Relaxed surfaces of La5Ge3N (P4/ncc)

Miller indices refer to the conventional cell with roughly a = 8.1 Å, c = 14.3 Å. A slab's termination, or an adsorbate's site, needn't be the most stable one. Unless it was free, the lattice is the bulk crystal's, which may come from another functional.

A (100) slab (24 Ge, 40 La and 8 N atoms), relaxed in PBEsol:
72
Lattice="8.0499 0 0 0 14.3809 0 0 0 30.4602" pbc="T T F"
La 1.415 5.836 7.943
La 6.635 13.027 7.943
La 1.508 1.314 8.046
La 6.542 8.505 8.046
Ge 7.462 3.584 8.331
Ge 0.587 10.774 8.331
N 8.026 0.008 9
N 0.024 7.198 9
La 4.409 3.966 9.127
La 3.64 11.156 9.127
Ge 4.026 7.041 9.375
Ge 4.024 14.231 9.375
Ge 1.227 3.59 10.156
Ge 6.823 10.781 10.156
La 6.699 1.473 10.405
La 1.351 8.663 10.405
La 6.911 5.736 10.593
La 1.139 12.926 10.593
La 2.858 1.454 11.864
La 5.192 8.645 11.864
La 2.691 5.747 12.004
La 5.359 12.937 12.004
Ge 5.12 3.617 12.123
Ge 2.93 10.808 12.123
Ge 8.045 0.061 13.193
La 0.037 3.189 13.231
Ge 0.005 7.251 13.193
La 8.013 10.379 13.231
N 4.024 0.001 13.279
N 4.026 7.191 13.279
Ge 3.012 3.597 14.252
Ge 5.038 10.787 14.252
La 5.403 5.736 14.439
La 2.647 12.926 14.439
La 5.256 1.456 14.602
La 2.793 8.646 14.602
La 1.231 5.735 15.858
La 6.818 12.925 15.858
La 1.378 1.454 16.021
La 6.672 8.645 16.021
Ge 7.037 3.594 16.209
Ge 1.013 10.784 16.209
N 0.001 -0.001 17.181
La 4.062 4.002 17.229
N -0.001 7.19 17.181
La 3.988 11.192 17.229
Ge 4.02 7.13 17.267
Ge 4.03 14.32 17.267
Ge 1.095 3.573 18.337
Ge 6.955 10.764 18.337
La 6.716 1.444 18.456
La 1.334 8.634 18.456
La 6.883 5.736 18.596
La 1.167 12.926 18.596
La 2.886 1.454 19.867
La 5.164 8.645 19.867
La 2.674 5.718 20.055
La 5.376 12.908 20.055
Ge 5.252 3.6 20.304
Ge 2.798 10.791 20.304
Ge 0.001 0.15 21.085
Ge 8.049 7.34 21.085
La 0.385 3.225 21.333
La 7.665 10.415 21.333
N 4.001 7.183 21.46
N 4.049 14.373 21.46
Ge 3.437 3.607 22.129
Ge 4.612 10.797 22.129
La 5.533 5.876 22.414
La 2.517 13.067 22.414
La 5.44 1.354 22.517
La 2.61 8.545 22.517

A (112) slab (36 Ge, 60 La and 12 N atoms), relaxed in PBEsol with the first 44 atoms held:
108
Lattice="11.3843 0 0 0 18.3416 0 0 0 29.029" pbc="T T F"
La 2.846 2.842 12.034
La 8.538 12.013 12.034
N 0 7.742 12.283
N 5.692 7.742 12.283
N 0 16.913 12.283
N 5.692 16.913 12.283
La 8.538 3.472 12.532
La 2.846 12.643 12.532
La 5.583 5.468 12.82
La 5.801 14.639 12.82
La 3.86 8.947 13.098
La 7.524 18.118 13.098
La 7.524 8.812 13.269
La 3.86 17.983 13.269
Ge 5.692 2.292 13.375
Ge 5.692 11.463 13.375
La 0.109 4.21 14.409
La 11.275 13.38 14.409
Ge 1.453 1.391 14.515
Ge 9.931 1.391 14.515
Ge 8.538 5.931 14.479
Ge 2.846 6.02 14.55
Ge 1.453 10.561 14.515
Ge 9.931 10.561 14.515
Ge 2.846 15.102 14.479
Ge 8.538 15.191 14.55
La 11.275 7.742 14.62
La 0.109 16.913 14.62
Ge 5.692 0.489 15.654
Ge 5.692 9.66 15.654
La 3.86 3.14 15.76
La 7.524 12.311 15.76
La 7.524 3.005 15.931
La 3.86 12.176 15.931
La 5.801 6.484 16.209
La 5.583 15.654 16.209
La 2.846 8.48 16.497
La 8.538 17.65 16.497
N 0 4.209 16.746
N 5.692 4.209 16.746
N 0 13.38 16.746
N 5.692 13.38 16.746
La 8.538 9.11 16.995
La 2.846 18.281 16.995
N 0.045 1.949 8.188
N 11.339 11.12 8.188
La 2.882 7.029 8.276
La 8.502 16.199 8.276
La 11.114 8.964 8.355
La 0.27 18.135 8.355
La 1.896 3.177 8.716
La 9.488 12.348 8.716
La 9.635 3.179 8.761
La 1.749 12.35 8.761
Ge 0.259 5.787 8.895
Ge 11.126 14.958 8.895
Ge 8.499 0.34 10.031
Ge 4.309 4.937 9.964
La 5.95 7.721 10.027
Ge 2.886 9.511 10.031
Ge 7.075 14.108 9.964
La 5.434 16.892 10.027
Ge 7.073 4.87 10.127
Ge 4.311 14.04 10.127
Ge 2.805 0.437 10.174
Ge 8.579 9.608 10.174
La 5.787 2.149 10.321
La 5.598 11.32 10.321
Ge 0.027 4.014 11.172
La 9.62 6.669 11.168
Ge 11.357 13.185 11.172
La 1.764 15.84 11.168
La 1.859 6.53 11.553
La 9.525 15.701 11.553
La 11.273 0.849 11.726
La 0.112 10.02 11.726
La 11.273 1.932 17.303
La 0.112 11.103 17.303
La 9.525 5.422 17.476
La 1.859 14.592 17.476
La 1.764 5.282 17.861
Ge 11.357 7.938 17.857
La 9.62 14.453 17.861
Ge 0.027 17.109 17.857
La 5.787 0.632 18.708
La 5.598 9.803 18.708
Ge 2.805 2.344 18.855
Ge 4.311 7.082 18.902
Ge 8.579 11.515 18.855
Ge 7.073 16.253 18.902
Ge 8.499 2.441 18.998
La 5.434 4.23 19.002
Ge 2.886 11.612 18.998
La 5.95 13.401 19.002
Ge 7.075 7.015 19.065
Ge 4.309 16.186 19.065
Ge 11.126 6.165 20.134
Ge 0.259 15.336 20.134
La 1.749 8.772 20.268
La 9.488 8.775 20.313
La 1.896 17.946 20.313
La 9.635 17.943 20.268
La 0.27 2.987 20.674
La 11.114 12.158 20.674
N 0.045 0.832 20.841
La 8.502 4.923 20.753
N 11.339 10.002 20.841
La 2.882 14.094 20.753

A (101) slab (24 Ge, 40 La and 8 N atoms), relaxed in PBEsol:
72
Lattice="8.0499 0 0 0 16.4806 0 0 0 30.6675" pbc="T T F"
La 2.593 16.241 8.029
La 2.475 12.542 8.734
N 3.554 14.434 8.695
Ge 0.061 14.737 8.834
Ge 4.712 1.475 9.405
Ge 1.029 9.814 9.419
La 6.941 11.974 9.93
La 7.751 1.068 10.002
La 2.715 3.663 10.083
La 4.021 9.385 10.108
La 5.195 14.974 10.244
La 1.36 6.955 10.386
Ge 7.11 8.91 10.894
Ge 2.891 0.713 11.032
La 5.452 6.137 11.341
La 1.42 14.444 11.515
Ge 4.08 12.229 11.612
N 4.045 4.336 11.708
N 0.013 12.522 11.792
Ge 0.082 4.286 11.886
La 5.418 2.446 12.24
La 1.303 10.607 12.368
Ge 3.089 7.929 12.612
Ge 7.023 16.195 12.693
La 0.073 7.04 13.423
La 1.226 1.737 13.512
La 5.471 9.876 13.47
La 6.69 13.206 13.58
La 2.9 4.902 13.74
La 4.068 16.092 13.856
Ge 5.166 6.917 14.445
Ge 1.06 15.187 14.517
La 2.861 12.536 14.762
La 6.778 4.185 15.012
N 4.079 10.605 15.193
Ge 4.069 2.33 15.312
Ge 0.044 10.595 15.356
N 0.054 2.32 15.475
La 2.753 8.74 15.656
La 6.886 0.389 15.906
Ge 1.141 6.008 16.222
Ge 5.085 14.218 16.15
La 0.044 13.314 16.811
La 6.925 8.023 16.927
La 2.665 16.199 17.087
La 1.446 3.049 17.197
La 4.098 5.885 17.245
La 5.251 11.188 17.155
Ge 2.998 13.211 17.974
Ge 7.114 4.996 18.055
La 5.328 2.318 18.3
La 1.393 10.479 18.427
Ge 4.107 8.639 18.781
N 4.038 0.403 18.876
N 0.02 8.589 18.959
Ge 0.055 0.696 19.056
La 5.445 14.962 19.153
La 1.427 6.788 19.326
Ge 6.916 12.212 19.636
Ge 3.085 4.015 19.774
La 5.385 5.97 20.282
La 1.17 14.432 20.424
La 8.046 3.54 20.56
La 6.74 9.262 20.585
La 2.916 0.951 20.738
La 3.726 11.857 20.665
Ge 5.054 3.111 21.248
Ge 0.687 11.45 21.263
Ge 4.086 14.669 21.833
La 6.5 0.383 21.934
N 7.579 14.972 21.972
La 6.618 13.164 22.638

A (201) slab (36 Ge, 60 La and 12 N atoms), relaxed in PBEsol with the first 42 atoms held:
108
Lattice="8.0499 0 0 0 29.8671 0 0 0 29.2467" pbc="T T F"
La 5.398 1.945 12.499
La 0 6.745 12.577
La 6.831 16.837 12.647
La 2.806 12.361 12.723
La 4.025 22.453 12.794
La 1.373 27.253 12.872
La 1.373 19.671 13.281
La 2.806 4.696 13.429
Ge 5.052 14.333 13.634
Ge 4.025 25.473 13.639
Ge 7.023 29.267 13.634
Ge 5.052 6.855 13.675
Ge 0 10.649 13.67
N 4.025 10.594 13.654
Ge 7.023 21.789 13.675
N 0 25.528 13.654
La 1.219 1.558 13.88
La 2.652 16.45 14.028
La 2.652 8.869 14.437
La 0 13.669 14.515
La 1.219 23.761 14.585
La 5.244 19.285 14.661
La 4.025 29.377 14.732
La 6.677 4.31 14.81
La 6.677 26.596 15.219
La 5.244 11.621 15.367
Ge 4.025 2.53 15.577
N 0 2.585 15.592
Ge 1.027 6.324 15.572
Ge 2.998 13.779 15.613
N 4.025 17.519 15.592
Ge 0 17.573 15.608
Ge 2.998 21.258 15.572
Ge 1.027 28.713 15.613
La 6.831 8.483 15.818
La 5.398 23.375 15.966
La 5.398 15.794 16.375
La 6.831 0.819 16.523
La 0 20.594 16.453
La 2.806 26.209 16.599
La 4.025 6.434 16.67
La 1.373 11.234 16.748
Ge 0.797 8.48 8.134
La 6.747 10.713 8.265
La 3.747 8.529 8.813
La 1.533 13.273 9.043
La 2.53 28.257 9.04
La 1.25 5.97 9.675
N 0.027 11.756 9.662
Ge 6.916 8.029 9.782
Ge 4.068 11.473 9.898
Ge 7.449 15.362 9.928
Ge 4.665 0.377 9.967
N 3.486 26.635 10.103
La 2.638 2.649 10.168
La 1.411 17.635 10.158
Ge 0.013 26.904 10.158
La 2.419 24.8 10.481
La 7.7 0.04 10.694
La 5.316 5.386 10.799
La 1.228 9.928 10.816
La 4.388 15.499 10.811
La 6.625 20.246 10.96
La 6.693 12.774 11.362
N 0.015 18.664 11.546
La 5.149 27.535 11.458
N 3.983 3.672 11.605
Ge 2.989 7.419 11.625
Ge 8.045 3.701 11.739
Ge 1.207 14.884 11.684
Ge 2.857 29.843 11.736
Ge 4.06 18.407 11.841
Ge 0.855 22.28 11.822
La 6.865 24.577 11.949
La 5.378 9.526 12.091
La 1.353 3.653 17.156
La 2.84 18.469 17.298
Ge 4.88 20.766 17.425
Ge 0.035 24.639 17.406
Ge 4.02 9.478 17.508
Ge 6.882 13.203 17.511
Ge 7.014 5.761 17.621
N 8.008 9.507 17.642
Ge 5.232 28.162 17.563
N 4.04 24.383 17.701
La 1.124 15.511 17.789
La 2.668 0.406 17.885
La 2.6 22.8 18.287
La 5.252 3.251 18.431
La 1.291 7.793 18.448
La 0.363 27.547 18.435
La 3.675 13.139 18.553
La 6.444 18.246 18.765
La 6.663 10.53 19.078
Ge 4.038 16.142 19.089
N 7.51 16.411 19.144
La 5.436 25.411 19.089
Ge 0.043 1.706 19.349
Ge 0.64 12.803 19.28
Ge 3.424 27.684 19.319
Ge 2.891 5.15 19.464
N 4.052 1.423 19.585
La 5.274 7.209 19.572
La 6.555 14.79 20.207
La 5.558 29.773 20.204
La 7.772 4.65 20.433
La 2.722 2.466 20.982
Ge 4.822 4.699 21.112
